Relaxed crystal structures

Ni2GaO4 (Imma), relaxed in r2SCAN+U:
{"group": "Imma", "cell": {"a": 5.955, "b": 5.791, "c": 8.171}, "sites": [["Ni", "4e", 0, 0.25, 0.1161], ["Ni", "4b", 0, 0, 0.5], ["Ga", "4d", 0.25, 0.25, 0.75], ["O", "8h", 0, 0.5232, 0.253], ["O", "8i", 0.2792, 0.25, 0.9924]]}

Ni7Cr2O10 (C2/m), relaxed in r2SCAN+U:
{"group": "C2/m", "cell": {"a": 24.137, "b": 2.958, "c": 5.14, "beta": 94.81}, "sites": [["Cr", "4i", 0.1, 0, 0.693], ["Ni", "4i", 0.1996, 0, 0.3939], ["Ni", "4i", 0.2999, 0, 0.1], ["Ni", "4i", 0.407, 0, 0.8168], ["Ni", "2d", 0, 0.5, 0.5], ["O", "4i", 0.0534, 0, 0.3671], ["O", "4i", 0.1498, 0, 0.0415], ["O", "4i", 0.2501, 0, 0.7483], ["O", "4i", 0.3497, 0, 0.4521], ["O", "4i", 0.4415, 0, 0.1825]]}
